Relaxed structures from a DFT study of Sn on Mo's site at the coherent twin boundary on (112) in Mo (Im-3m)

They can include metastable forms and reference structures, such as a clean host or a free molecule. Learned potentials proposed many of the starting structures, and made any amorphous part.

A guest at one site (Mo167Sn), relaxed in r2SCAN with the slip held:
168
Lattice="0 -8.9119 0 8.1861 4.4559 0 0 0 36.1514" pbc="T T T"
Mo 0.904 -6.684 1.221
Mo 3.636 -6.684 1.221
Mo 0.906 -2.228 1.222
Mo 3.634 -2.228 1.221
Mo 6.36 -2.228 1.219
Mo 6.36 2.228 1.224
Mo 2.726 -4.457 2.505
Mo 5.457 -4.454 2.504
Mo 8.182 -4.457 2.507
Mo 2.726 0.002 2.505
Mo 5.457 -0.002 2.504
Mo 8.182 0.001 2.507
Mo 1.822 -6.684 3.786
Mo 1.823 -2.228 3.799
Mo 4.548 -2.228 3.8
Mo 7.277 -2.228 3.788
Mo 4.546 2.228 3.808
Mo 7.277 2.228 3.793
Mo 3.654 -4.463 5.066
Mo 6.374 -4.459 5.08
Mo 0.919 -4.446 5.064
Mo 0.919 -0.01 5.064
Mo 3.654 0.007 5.066
Mo 6.374 0.003 5.08
Mo 8.175 -2.228 6.311
Mo 2.72 -6.684 6.357
Mo 2.727 -2.228 6.363
Mo 5.439 -2.228 6.361
Mo 5.47 2.228 6.367
Mo 8.175 2.228 6.366
Mo 4.557 -4.464 7.621
Mo 1.845 -4.418 7.596
Mo 7.279 -4.448 7.632
Mo 1.845 -0.038 7.596
Mo 4.557 0.008 7.621
Mo 7.279 -0.008 7.632
Sn 0.847 -6.684 8.986
Mo 3.695 -6.684 8.986
Mo 0.903 -2.228 8.986
Mo 3.627 -2.228 8.986
Mo 6.232 -2.228 8.986
Mo 6.385 2.228 8.986
Mo 7.279 -4.448 10.34
Mo 7.279 -0.008 10.34
Mo 4.557 -4.464 10.351
Mo 1.845 -4.418 10.376
Mo 1.845 -0.038 10.376
Mo 4.557 0.008 10.351
Mo 2.72 -6.684 11.615
Mo 2.727 -2.228 11.609
Mo 5.439 -2.228 11.611
Mo 5.47 2.228 11.605
Mo 8.175 2.228 11.606
Mo 8.175 -2.228 11.661
Mo 3.654 -4.463 12.906
Mo 6.374 -4.459 12.892
Mo 0.919 -4.446 12.908
Mo 0.919 -0.01 12.908
Mo 3.654 0.007 12.906
Mo 6.374 0.003 12.892
Mo 1.822 -6.684 14.186
Mo 1.823 -2.228 14.173
Mo 4.548 -2.228 14.172
Mo 7.277 -2.228 14.183
Mo 4.546 2.228 14.164
Mo 7.277 2.228 14.179
Mo 2.726 -4.457 15.467
Mo 5.457 -4.454 15.468
Mo 8.182 -4.457 15.465
Mo 2.726 0.002 15.467
Mo 5.457 -0.002 15.468
Mo 8.182 0.001 15.465
Mo 6.36 2.228 16.748
Mo 0.904 -6.684 16.751
Mo 3.636 -6.684 16.751
Mo 0.906 -2.228 16.75
Mo 3.634 -2.228 16.751
Mo 6.36 -2.228 16.753
Mo 1.816 -4.456 18.034
Mo 4.543 -4.457 18.036
Mo 7.273 -4.456 18.036
Mo 1.816 0 18.034
Mo 4.543 0.001 18.036
Mo 7.273 0 18.036
Mo 2.726 -6.684 19.318
Mo 2.726 -2.228 19.319
Mo 5.455 -2.228 19.316
Mo 8.184 -2.228 19.318
Mo 5.455 2.228 19.319
Mo 8.183 2.228 19.316
Mo 0.909 -4.455 20.603
Mo 3.638 -4.455 20.603
Mo 6.366 -4.456 20.603
Mo 0.909 0 20.603
Mo 3.638 -0.001 20.603
Mo 6.366 0 20.603
Mo 1.814 -6.684 21.892
Mo 1.813 -2.228 21.891
Mo 4.542 -2.228 21.892
Mo 7.271 -2.228 21.891
Mo 4.542 2.228 21.891
Mo 7.271 2.228 21.892
Mo 2.72 -4.457 23.17
Mo 5.449 -4.456 23.17
Mo 8.178 -4.456 23.17
Mo 2.72 0.001 23.17
Mo 5.449 0 23.17
Mo 8.178 0 23.17
Mo 0.918 -6.684 24.456
Mo 3.647 -6.684 24.456
Mo 0.919 -2.228 24.455
Mo 3.647 -2.228 24.455
Mo 6.376 -2.228 24.456
Mo 6.376 2.228 24.455
Mo 1.82 -4.456 25.707
Mo 4.549 -4.456 25.707
Mo 7.277 -4.456 25.707
Mo 1.82 0 25.707
Mo 4.549 0 25.707
Mo 7.277 0 25.707
Mo 0.023 -6.684 27.062
Mo 2.753 -6.684 27.062
Mo 0.023 -2.228 27.062
Mo 2.752 -2.228 27.062
Mo 5.481 -2.228 27.062
Mo 5.481 2.228 27.062
Mo 1.82 -4.456 28.416
Mo 4.549 -4.456 28.416
Mo 7.277 -4.456 28.416
Mo 1.82 0 28.416
Mo 4.549 0 28.416
Mo 7.277 0 28.416
Mo 0.918 -6.684 29.668
Mo 3.647 -6.684 29.667
Mo 0.919 -2.228 29.669
Mo 3.647 -2.228 29.668
Mo 6.376 -2.228 29.668
Mo 6.376 2.228 29.668
Mo 2.72 -4.457 30.954
Mo 5.449 -4.456 30.954
Mo 8.178 -4.456 30.954
Mo 2.72 0.001 30.954
Mo 5.449 0 30.954
Mo 8.178 0 30.954
Mo 1.814 -6.684 32.232
Mo 1.813 -2.228 32.232
Mo 4.542 -2.228 32.232
Mo 7.271 -2.228 32.232
Mo 4.542 2.228 32.232
Mo 7.271 2.228 32.232
Mo 0.909 -4.455 33.52
Mo 3.638 -4.455 33.521
Mo 6.366 -4.456 33.52
Mo 0.909 0 33.52
Mo 3.638 -0.001 33.521
Mo 6.366 0 33.52
Mo 2.726 -6.684 34.806
Mo 2.726 -2.228 34.805
Mo 5.455 -2.228 34.807
Mo 8.184 -2.228 34.806
Mo 5.455 2.228 34.805
Mo 8.183 2.228 34.807
Mo 1.816 -4.456 36.09
Mo 4.543 -4.457 36.087
Mo 7.273 -4.456 36.088
Mo 1.816 0 36.09
Mo 4.543 0.001 36.087
Mo 7.273 0 36.088

A guest at one site (Mo167Sn), relaxed in r2SCAN with the slip held:
168
Lattice="0 -8.9119 0 8.1861 4.4559 0 0 0 36.1514" pbc="T T T"
Mo 0.903 -6.684 1.223
Mo 3.635 -6.687 1.221
Mo 0.903 -2.228 1.223
Mo 3.635 -2.225 1.221
Mo 6.367 -2.23 1.221
Mo 6.367 2.23 1.221
Mo 2.728 -4.456 2.508
Mo 5.456 -4.456 2.509
Mo 0 0 2.503
Mo 2.728 0 2.495
Mo 5.446 0 2.523
Mo 8.182 0 2.503
Mo 1.826 -6.671 3.787
Mo 1.826 -2.241 3.787
Mo 4.563 -2.218 3.79
Mo 7.277 -2.222 3.796
Mo 4.563 2.218 3.79
Mo 7.277 2.222 3.796
Mo 0.897 0 5.023
Mo 0.914 -4.456 5.075
Mo 3.662 -4.456 5.068
Mo 6.366 -4.456 5.076
Mo 3.639 0 5.099
Mo 6.413 0 5.084
Mo 2.761 -6.63 6.333
Mo 2.761 -2.282 6.333
Mo 0.01 -6.709 6.389
Mo 0.01 -2.202 6.389
Mo 5.468 -2.228 6.364
Mo 5.468 2.228 6.364
Mo 1.841 -4.456 7.613
Mo 4.576 -4.456 7.632
Mo 7.214 -4.456 7.638
Mo 4.673 0 7.619
Mo 7.317 0 7.625
Sn 1.87 0 7.652
Mo 3.632 -6.689 8.988
Mo 0.869 -6.634 9.027
Mo 0.869 -2.277 9.027
Mo 3.632 -2.222 8.988
Mo 6.351 -2.221 9.011
Mo 6.351 2.221 9.011
Mo 1.8 -4.456 10.343
Mo 4.531 -4.456 10.336
Mo 7.265 -4.456 10.373
Mo 1.805 0 10.397
Mo 4.545 0 10.356
Mo 7.264 0 10.357
Mo 2.72 -6.681 11.618
Mo 2.72 -2.231 11.618
Mo 5.443 -2.227 11.612
Mo 8.165 -2.223 11.612
Mo 5.443 2.227 11.612
Mo 8.165 2.223 11.612
Mo 0.91 -4.456 12.893
Mo 3.633 -4.456 12.882
Mo 6.362 -4.456 12.895
Mo 0.91 0 12.894
Mo 3.638 0 12.896
Mo 6.363 0 12.9
Mo 1.818 -6.683 14.176
Mo 1.818 -2.229 14.176
Mo 4.548 -2.228 14.177
Mo 7.276 -2.23 14.174
Mo 4.548 2.228 14.177
Mo 7.276 2.23 14.174
Mo 2.724 -4.456 15.463
Mo 5.45 -4.456 15.461
Mo 8.181 -4.456 15.468
Mo 2.722 0 15.463
Mo 5.453 0 15.462
Mo 8.181 0 15.465
Mo 0.907 -6.684 16.75
Mo 3.636 -6.685 16.748
Mo 0.907 -2.228 16.75
Mo 3.636 -2.227 16.748
Mo 6.365 -2.227 16.752
Mo 6.365 2.227 16.752
Mo 1.821 -4.456 18.032
Mo 4.549 -4.456 18.033
Mo 7.277 -4.456 18.03
Mo 1.822 0 18.033
Mo 4.548 0 18.033
Mo 7.276 0 18.031
Mo 0.004 -6.684 19.315
Mo 2.733 -6.684 19.315
Mo 0.004 -2.228 19.315
Mo 2.733 -2.228 19.315
Mo 5.461 -2.229 19.314
Mo 5.461 2.229 19.314
Mo 0.915 -4.456 20.6
Mo 3.645 -4.456 20.6
Mo 6.373 -4.456 20.601
Mo 0.916 0 20.6
Mo 3.646 0 20.6
Mo 6.374 0 20.601
Mo 1.822 -6.684 21.889
Mo 1.822 -2.228 21.889
Mo 4.55 -2.228 21.889
Mo 7.279 -2.228 21.889
Mo 4.55 2.228 21.889
Mo 7.279 2.228 21.889
Mo -0.001 -4.456 23.167
Mo 2.727 -4.456 23.167
Mo 5.457 -4.456 23.166
Mo 0 0 23.167
Mo 2.727 0 23.167
Mo 5.457 0 23.167
Mo 0.925 -6.684 24.452
Mo 3.655 -6.684 24.452
Mo 0.925 -2.228 24.452
Mo 3.655 -2.228 24.452
Mo 6.383 -2.228 24.453
Mo 6.383 2.228 24.453
Mo 1.829 -4.456 25.705
Mo 4.556 -4.456 25.705
Mo 7.284 -4.456 25.705
Mo 1.828 0 25.706
Mo 4.556 0 25.705
Mo 7.285 0 25.706
Mo 0.021 -6.684 27.058
Mo 2.749 -6.684 27.059
Mo 0.021 -2.228 27.058
Mo 2.749 -2.228 27.059
Mo 5.48 -2.228 27.06
Mo 5.48 2.228 27.06
Mo 1.809 -4.456 28.413
Mo 4.538 -4.456 28.415
Mo 7.267 -4.456 28.413
Mo 1.808 0 28.416
Mo 4.54 0 28.413
Mo 7.266 0 28.416
Mo 0.91 -6.684 29.667
Mo 3.638 -6.684 29.665
Mo 0.91 -2.228 29.667
Mo 3.638 -2.227 29.665
Mo 6.367 -2.229 29.666
Mo 6.367 2.229 29.666
Mo 2.711 -4.456 30.953
Mo 5.439 -4.456 30.952
Mo 8.168 -4.456 30.955
Mo 2.712 0 30.952
Mo 5.439 0 30.953
Mo 8.169 0 30.953
Mo 1.807 -6.683 32.229
Mo 1.807 -2.229 32.229
Mo 4.536 -2.229 32.232
Mo 7.263 -2.228 32.23
Mo 4.536 2.229 32.232
Mo 7.263 2.228 32.23
Mo 0.901 -4.456 33.521
Mo 3.63 -4.456 33.518
Mo 6.36 -4.456 33.521
Mo 0.902 0 33.517
Mo 3.629 0 33.52
Mo 6.359 0 33.519
Mo 2.721 -6.685 34.806
Mo 2.721 -2.227 34.806
Mo 5.448 -2.227 34.802
Mo 8.179 -2.228 34.803
Mo 5.448 2.227 34.802
Mo 8.179 2.228 34.803
Mo 1.814 -4.456 36.087
Mo 4.541 -4.456 36.089
Mo 7.268 -4.456 36.085
Mo 1.813 0 36.093
Mo 4.544 0 36.089
Mo 7.265 0 36.092

A guest at one site (Mo167Sn), relaxed in r2SCAN with the slip held:
168
Lattice="0 -8.9119 0 8.1861 4.4559 0 0 0 36.1514" pbc="T T T"
Mo 0.913 -6.684 1.209
Mo 3.631 -6.684 1.234
Mo 0.912 -2.228 1.225
Mo 3.638 -2.228 1.227
Mo 6.369 -2.228 1.224
Mo 6.366 2.228 1.222
Mo 2.738 -4.465 2.5
Mo 5.451 -4.463 2.506
Mo 0.002 -4.442 2.498
Mo 0.002 -0.014 2.498
Mo 2.738 0.009 2.5
Mo 5.451 0.007 2.506
Mo 7.258 -2.228 3.731
Mo 1.814 -6.684 3.812
Mo 1.828 -2.228 3.798
Mo 4.533 -2.228 3.799
Mo 4.576 2.228 3.807
Mo 7.262 2.228 3.796
Mo 0.935 -4.397 5.044
Mo 0.935 -0.059 5.044
Mo 3.648 -4.453 5.075
Mo 6.377 -4.441 5.098
Mo 3.648 -0.003 5.075
Mo 6.377 -0.015 5.098
Mo 2.788 -6.684 6.357
Mo 2.709 -2.228 6.384
Mo 5.371 -2.228 6.378
Sn 8.175 -2.228 6.394
Mo 5.437 2.228 6.373
Mo 8.167 2.228 6.372
Mo 1.799 -4.468 7.619
Mo 4.528 -4.46 7.645
Mo 1.799 0.012 7.619
Mo 4.528 0.004 7.645
Mo 7.229 -4.519 7.677
Mo 7.229 0.063 7.677
Mo 0.933 -6.684 9.047
Mo 3.632 -6.684 9.002
Mo 0.91 -2.228 9.003
Mo 3.603 -2.228 8.992
Mo 6.342 -2.228 8.992
Mo 6.348 2.228 8.994
Mo 1.837 -4.455 10.353
Mo 4.56 -4.459 10.354
Mo 7.295 -4.454 10.368
Mo 1.837 -0.001 10.353
Mo 4.56 0.003 10.354
Mo 7.295 -0.002 10.368
Mo 0.002 -6.684 11.615
Mo 2.73 -6.684 11.614
Mo 2.727 -2.228 11.608
Mo 5.463 -2.228 11.59
Mo 5.457 2.228 11.613
Mo 8.183 2.228 11.6
Mo 0.927 -4.456 12.896
Mo 3.655 -4.452 12.893
Mo 6.383 -4.455 12.893
Mo 0.927 0 12.896
Mo 3.655 -0.003 12.893
Mo 6.383 -0.001 12.893
Mo 1.826 -6.684 14.173
Mo 1.825 -2.228 14.172
Mo 4.555 -2.228 14.174
Mo 7.282 -2.228 14.17
Mo 4.555 2.228 14.174
Mo 7.284 2.228 14.172
Mo 2.73 -4.456 15.463
Mo 5.457 -4.456 15.463
Mo 2.73 0 15.463
Mo 5.457 0 15.463
Mo 8.185 0 15.464
Mo 8.185 4.456 15.464
Mo 0.908 -6.684 16.746
Mo 3.637 -6.684 16.747
Mo 0.908 -2.228 16.747
Mo 3.637 -2.228 16.745
Mo 6.366 -2.228 16.747
Mo 6.365 2.228 16.747
Mo 1.817 -4.455 18.03
Mo 4.547 -4.456 18.03
Mo 7.275 -4.455 18.03
Mo 1.817 -0.001 18.03
Mo 4.547 0 18.03
Mo 7.275 0 18.03
Mo 2.726 -6.684 19.314
Mo 2.726 -2.228 19.314
Mo 5.454 -2.228 19.313
Mo 8.184 -2.228 19.313
Mo 5.455 2.228 19.313
Mo 8.184 2.228 19.313
Mo 0.906 -4.456 20.598
Mo 3.635 -4.456 20.599
Mo 6.364 -4.456 20.599
Mo 0.906 0 20.598
Mo 3.635 0 20.599
Mo 6.364 0 20.599
Mo 1.81 -6.684 21.888
Mo 1.81 -2.228 21.887
Mo 4.539 -2.228 21.888
Mo 7.267 -2.228 21.888
Mo 4.538 2.228 21.888
Mo 7.267 2.228 21.888
Mo 2.715 -4.456 23.165
Mo 5.443 -4.456 23.166
Mo 8.172 -4.456 23.166
Mo 2.715 0 23.165
Mo 5.443 0 23.166
Mo 8.172 0 23.166
Mo 0.911 -6.684 24.451
Mo 3.639 -6.684 24.451
Mo 0.911 -2.228 24.451
Mo 3.64 -2.228 24.451
Mo 6.368 -2.228 24.452
Mo 6.368 2.228 24.452
Mo 1.81 -4.456 25.704
Mo 4.538 -4.456 25.704
Mo 7.268 -4.457 25.704
Mo 1.81 0 25.704
Mo 4.538 0 25.704
Mo 7.268 0.001 25.704
Mo 0.009 -6.684 27.058
Mo 2.739 -6.684 27.059
Mo 0.011 -2.228 27.059
Mo 2.739 -2.228 27.058
Mo 5.467 -2.228 27.058
Mo 5.468 2.228 27.06
Mo 1.82 -4.457 28.411
Mo 4.55 -4.455 28.414
Mo 7.277 -4.455 28.414
Mo 1.82 0.001 28.411
Mo 4.55 -0.001 28.414
Mo 7.277 -0.001 28.414
Mo 0.923 -6.684 29.668
Mo 3.65 -6.684 29.667
Mo 0.921 -2.228 29.667
Mo 3.649 -2.228 29.667
Mo 6.379 -2.228 29.669
Mo 6.379 2.228 29.666
Mo 2.728 -4.454 30.954
Mo 5.454 -4.456 30.953
Mo 2.728 -0.002 30.954
Mo 5.454 0 30.953
Mo 8.185 0.001 30.951
Mo 8.185 4.455 30.951
Mo 1.82 -6.684 32.231
Mo 1.82 -2.228 32.231
Mo 4.552 -2.228 32.233
Mo 7.278 -2.228 32.228
Mo 4.55 2.228 32.231
Mo 7.277 2.228 32.232
Mo 0.917 -4.457 33.52
Mo 3.643 -4.456 33.517
Mo 6.376 -4.457 33.517
Mo 0.917 0.001 33.52
Mo 3.643 0 33.517
Mo 6.376 0.001 33.517
Mo 0.004 -6.684 34.809
Mo 2.737 -6.684 34.807
Mo 0.007 -2.228 34.806
Mo 2.735 -2.228 34.805
Mo 5.46 -2.228 34.801
Mo 5.459 2.228 34.808
Mo 1.825 -4.459 36.088
Mo 4.557 -4.454 36.088
Mo 7.28 -4.455 36.091
Mo 1.825 0.003 36.088
Mo 4.557 -0.002 36.088
Mo 7.28 -0.001 36.091

A guest at one site (Mo167Sn), relaxed in r2SCAN with the slip held:
168
Lattice="0 -8.9119 0 8.1861 4.4559 0 0 0 36.1514" pbc="T T T"
Sn 0.91 -6.684 1.236
Mo 3.712 -6.684 1.229
Mo 0.91 -2.228 1.235
Mo 3.641 -2.228 1.239
Mo 6.296 -2.228 1.236
Mo 6.363 2.228 1.227
Mo 2.725 -4.471 2.519
Mo 5.452 -4.459 2.532
Mo 2.725 0.015 2.519
Mo 5.452 0.003 2.532
Mo 8.16 0.063 2.556
Mo 8.16 4.393 2.556
Mo 1.838 -2.228 3.823
Mo 4.529 -2.228 3.812
Mo 7.292 -2.228 3.807
Mo 4.571 2.228 3.826
Mo 7.275 2.228 3.822
Mo 1.844 -6.684 3.882
Mo 0.918 -4.446 5.109
Mo 3.653 -4.449 5.103
Mo 6.37 -4.447 5.106
Mo 0.918 -0.01 5.109
Mo 3.653 -0.006 5.103
Mo 6.37 -0.009 5.106
Mo 2.724 -6.684 6.39
Mo 2.726 -2.228 6.388
Mo 5.462 -2.228 6.374
Mo 8.177 -2.228 6.397
Mo 5.454 2.228 6.381
Mo 8.179 2.228 6.383
Mo 1.824 -4.457 7.64
Mo 4.55 -4.456 7.64
Mo 7.278 -4.454 7.642
Mo 1.824 0.001 7.64
Mo 4.55 0 7.64
Mo 7.278 -0.002 7.642
Mo 0.9 -6.684 8.995
Mo 3.631 -6.684 8.999
Mo 0.899 -2.228 8.997
Mo 3.629 -2.228 8.992
Mo 6.355 -2.228 8.994
Mo 6.357 2.228 8.999
Mo 1.824 -4.454 10.352
Mo 4.554 -4.456 10.354
Mo 7.281 -4.456 10.352
Mo 1.824 -0.002 10.352
Mo 4.554 0 10.354
Mo 7.281 0 10.352
Mo 2.722 -6.684 11.602
Mo 2.724 -2.228 11.603
Mo 5.451 -2.228 11.603
Mo 8.18 -2.228 11.604
Mo 5.452 2.228 11.604
Mo 8.181 2.228 11.604
Mo 0.92 -4.455 12.889
Mo 3.649 -4.456 12.889
Mo 6.377 -4.456 12.891
Mo 0.92 0 12.889
Mo 3.649 0 12.889
Mo 6.377 0 12.891
Mo 1.825 -6.684 14.167
Mo 1.825 -2.228 14.167
Mo 4.553 -2.228 14.167
Mo 7.282 -2.228 14.167
Mo 4.553 2.228 14.167
Mo 7.282 2.228 14.167
Mo 0 -4.456 15.457
Mo 2.728 -4.456 15.457
Mo 5.457 -4.456 15.457
Mo 0 0 15.457
Mo 2.728 0 15.457
Mo 5.457 0 15.457
Mo 0.909 -6.684 16.742
Mo 3.638 -6.684 16.742
Mo 0.909 -2.228 16.742
Mo 3.637 -2.228 16.742
Mo 6.366 -2.228 16.742
Mo 6.367 2.228 16.742
Mo 1.819 -4.456 18.025
Mo 4.548 -4.456 18.025
Mo 7.277 -4.456 18.025
Mo 1.819 0 18.025
Mo 4.548 0 18.025
Mo 7.277 0 18.025
Mo 0.001 -6.684 19.308
Mo 2.729 -6.684 19.308
Mo 0.001 -2.228 19.308
Mo 2.73 -2.228 19.308
Mo 5.458 -2.228 19.308
Mo 5.458 2.228 19.308
Mo 0.911 -4.456 20.593
Mo 3.639 -4.456 20.593
Mo 6.368 -4.456 20.593
Mo 0.911 0 20.593
Mo 3.639 0 20.593
Mo 6.368 0 20.593
Mo 1.814 -6.684 21.883
Mo 1.814 -2.228 21.883
Mo 4.543 -2.228 21.883
Mo 7.272 -2.228 21.882
Mo 4.543 2.228 21.883
Mo 7.272 2.228 21.883
Mo 2.718 -4.456 23.161
Mo 5.447 -4.456 23.16
Mo 8.176 -4.456 23.161
Mo 2.718 0 23.161
Mo 5.447 0 23.16
Mo 8.176 0 23.161
Mo 0.914 -6.684 24.447
Mo 3.643 -6.684 24.446
Mo 0.914 -2.228 24.447
Mo 3.643 -2.228 24.446
Mo 6.372 -2.228 24.447
Mo 6.372 2.228 24.447
Mo 1.814 -4.455 25.699
Mo 4.542 -4.456 25.698
Mo 7.27 -4.456 25.699
Mo 1.814 -0.001 25.699
Mo 4.542 0 25.698
Mo 7.27 0 25.699
Mo 0.01 -6.684 27.053
Mo 2.737 -6.684 27.053
Mo 0.01 -2.228 27.056
Mo 2.74 -2.228 27.054
Mo 5.468 -2.228 27.055
Mo 5.467 2.228 27.053
Mo 1.814 -4.457 28.409
Mo 4.542 -4.457 28.404
Mo 7.272 -4.457 28.407
Mo 1.814 0.001 28.409
Mo 4.542 0.001 28.404
Mo 7.272 0.001 28.407
Mo 0.913 -6.684 29.664
Mo 3.645 -6.684 29.663
Mo 0.916 -2.228 29.663
Mo 3.644 -2.228 29.661
Mo 6.369 -2.228 29.658
Mo 6.369 2.228 29.666
Mo 2.721 -4.459 30.947
Mo 5.452 -4.455 30.948
Mo 8.176 -4.455 30.949
Mo 2.721 0.003 30.947
Mo 5.452 -0.001 30.948
Mo 8.176 -0.001 30.949
Mo 1.816 -6.684 32.216
Mo 1.815 -2.228 32.231
Mo 4.54 -2.228 32.233
Mo 7.27 -2.228 32.226
Mo 4.534 2.228 32.239
Mo 7.27 2.228 32.227
Mo 3.646 -4.464 33.51
Mo 6.362 -4.463 33.513
Mo 0.911 -4.445 33.508
Mo 0.911 -0.011 33.508
Mo 3.646 0.008 33.51
Mo 6.362 0.008 33.513
Mo 8.164 -2.228 34.741
Mo 2.719 -6.684 34.819
Mo 2.735 -2.228 34.806
Mo 5.44 -2.228 34.801
Mo 5.481 2.228 34.812
Mo 8.173 2.228 34.801
Mo 4.554 -4.453 36.087
Mo 1.844 -4.396 36.061
Mo 7.282 -4.441 36.103
Mo 1.844 -0.06 36.061
Mo 4.554 -0.003 36.087
Mo 7.282 -0.015 36.103

A guest at one site (Mo167Sn), relaxed in r2SCAN with the slip held:
168
Lattice="0 -8.9119 0 8.1861 4.4559 0 0 0 36.1514" pbc="T T T"
Mo 3.632 -6.699 1.231
Mo 3.632 -2.213 1.231
Mo 6.361 -2.225 1.245
Mo 6.361 2.225 1.245
Mo 0.883 -6.623 1.272
Mo 0.883 -2.289 1.272
Mo 2.742 -4.456 2.534
Mo 5.431 -4.456 2.522
Mo 0.01 0 2.518
Mo 5.473 0 2.534
Mo 8.18 0 2.531
Mo 2.747 0 2.593
Mo 1.822 -6.674 3.831
Mo 1.822 -2.238 3.831
Mo 4.559 -2.234 3.824
Mo 7.272 -2.235 3.828
Mo 4.559 2.234 3.824
Mo 7.272 2.235 3.828
Mo 0.917 -4.456 5.096
Mo 3.648 -4.456 5.099
Mo 6.385 -4.456 5.088
Mo 0.915 0 5.109
Mo 3.651 0 5.1
Mo 6.378 0 5.095
Mo 2.722 -6.684 6.385
Mo 2.722 -2.228 6.385
Mo 5.446 -2.228 6.387
Mo 8.178 -2.231 6.389
Mo 5.446 2.228 6.387
Mo 8.178 2.231 6.389
Mo 1.821 -4.456 7.64
Mo 4.556 -4.456 7.636
Mo 7.278 -4.456 7.639
Mo 1.827 0 7.633
Mo 4.551 0 7.646
Mo 7.277 0 7.642
Mo 0.899 -6.685 8.996
Mo 3.627 -6.683 8.998
Mo 0.899 -2.227 8.996
Mo 3.627 -2.229 8.998
Mo 6.358 -2.227 8.998
Mo 6.358 2.227 8.998
Mo 4.554 -4.456 10.349
Mo 1.826 0 10.35
Mo 1.827 -4.456 10.352
Mo 7.283 -4.456 10.351
Mo 4.557 0 10.351
Mo 7.287 0 10.352
Mo 2.726 -6.685 11.602
Mo 2.726 -2.227 11.602
Mo 5.454 -2.228 11.604
Mo 8.182 -2.228 11.603
Mo 5.454 2.228 11.604
Mo 8.182 2.228 11.603
Mo 0.922 -4.456 12.889
Mo 3.65 -4.456 12.889
Mo 6.378 -4.456 12.888
Mo 0.921 0 12.888
Mo 3.649 0 12.889
Mo 6.378 0 12.889
Mo 1.825 -6.684 14.166
Mo 1.825 -2.228 14.166
Mo 4.554 -2.228 14.166
Mo 7.283 -2.228 14.167
Mo 4.554 2.228 14.166
Mo 7.283 2.228 14.167
Mo 0 -4.456 15.456
Mo 2.728 -4.456 15.456
Mo 5.457 -4.456 15.456
Mo -0.001 0 15.456
Mo 2.728 0 15.456
Mo 5.457 0 15.456
Mo 0.909 -6.684 16.741
Mo 3.638 -6.684 16.741
Mo 0.909 -2.228 16.741
Mo 3.638 -2.228 16.741
Mo 6.367 -2.228 16.741
Mo 6.367 2.228 16.741
Mo 1.819 -4.456 18.024
Mo 4.548 -4.456 18.024
Mo 7.276 -4.456 18.024
Mo 1.819 0 18.024
Mo 4.548 0 18.024
Mo 7.277 0 18.024
Mo 0 -6.684 19.307
Mo 2.729 -6.684 19.307
Mo 0 -2.228 19.307
Mo 2.729 -2.228 19.307
Mo 5.458 -2.228 19.307
Mo 5.458 2.228 19.307
Mo 0.91 -4.456 20.592
Mo 3.639 -4.456 20.592
Mo 6.367 -4.456 20.592
Mo 0.91 0 20.592
Mo 3.639 0 20.592
Mo 6.368 0 20.592
Mo 1.813 -6.684 21.881
Mo 1.813 -2.228 21.881
Mo 4.542 -2.228 21.881
Mo 7.271 -2.228 21.881
Mo 4.542 2.228 21.881
Mo 7.271 2.228 21.881
Mo 2.717 -4.456 23.158
Mo 5.446 -4.456 23.158
Mo 8.175 -4.456 23.159
Mo 2.717 0 23.16
Mo 5.446 0 23.159
Mo 8.175 0 23.159
Mo 0.913 -6.685 24.445
Mo 3.642 -6.683 24.445
Mo 0.913 -2.227 24.445
Mo 3.642 -2.228 24.445
Mo 6.37 -2.228 24.444
Mo 6.37 2.228 24.444
Mo 1.811 -4.456 25.696
Mo 4.538 -4.456 25.696
Mo 7.268 -4.456 25.697
Mo 1.812 0 25.698
Mo 4.542 0 25.696
Mo 7.271 0 25.699
Mo 0.011 -6.683 27.05
Mo 0.011 -2.229 27.05
Mo 5.466 -2.229 27.049
Mo 5.466 2.229 27.049
Mo 2.739 -6.685 27.052
Mo 2.739 -2.227 27.052
Mo 1.817 -4.456 28.408
Mo 4.547 -4.456 28.406
Mo 7.273 -4.456 28.402
Mo 1.811 0 28.415
Mo 4.546 0 28.409
Mo 7.268 0 28.412
Mo 0.916 -6.684 29.662
Mo 3.647 -6.687 29.659
Mo 0.916 -2.228 29.662
Mo 3.647 -2.225 29.659
Mo 6.378 -2.228 29.66
Mo 6.378 2.228 29.66
Mo 8.173 -4.456 30.948
Mo 2.723 0 30.939
Mo 8.177 0 30.948
Mo 2.722 -4.456 30.952
Mo 5.446 -4.456 30.952
Mo 5.439 0 30.959
Mo 1.816 -6.674 32.217
Mo 1.816 -2.238 32.217
Mo 4.552 -2.221 32.22
Mo 7.266 -2.222 32.223
Mo 4.552 2.221 32.22
Mo 7.266 2.222 32.223
Mo 0.896 -4.456 33.514
Mo 3.645 -4.456 33.517
Mo 6.351 -4.456 33.514
Mo 0.891 0 33.454
Mo 3.629 0 33.53
Mo 6.393 0 33.525
Mo 0.006 -6.699 34.817
Mo 2.755 -6.623 34.776
Mo 2.755 -2.289 34.776
Mo 0.006 -2.213 34.817
Mo 5.464 -2.231 34.803
Mo 5.464 2.231 34.803
Mo 1.819 -4.456 36.1
Mo 4.55 -4.456 36.105
Mo 7.205 -4.456 36.104
Sn 1.819 0 36.1
Mo 4.619 0 36.095
Mo 7.274 0 36.094
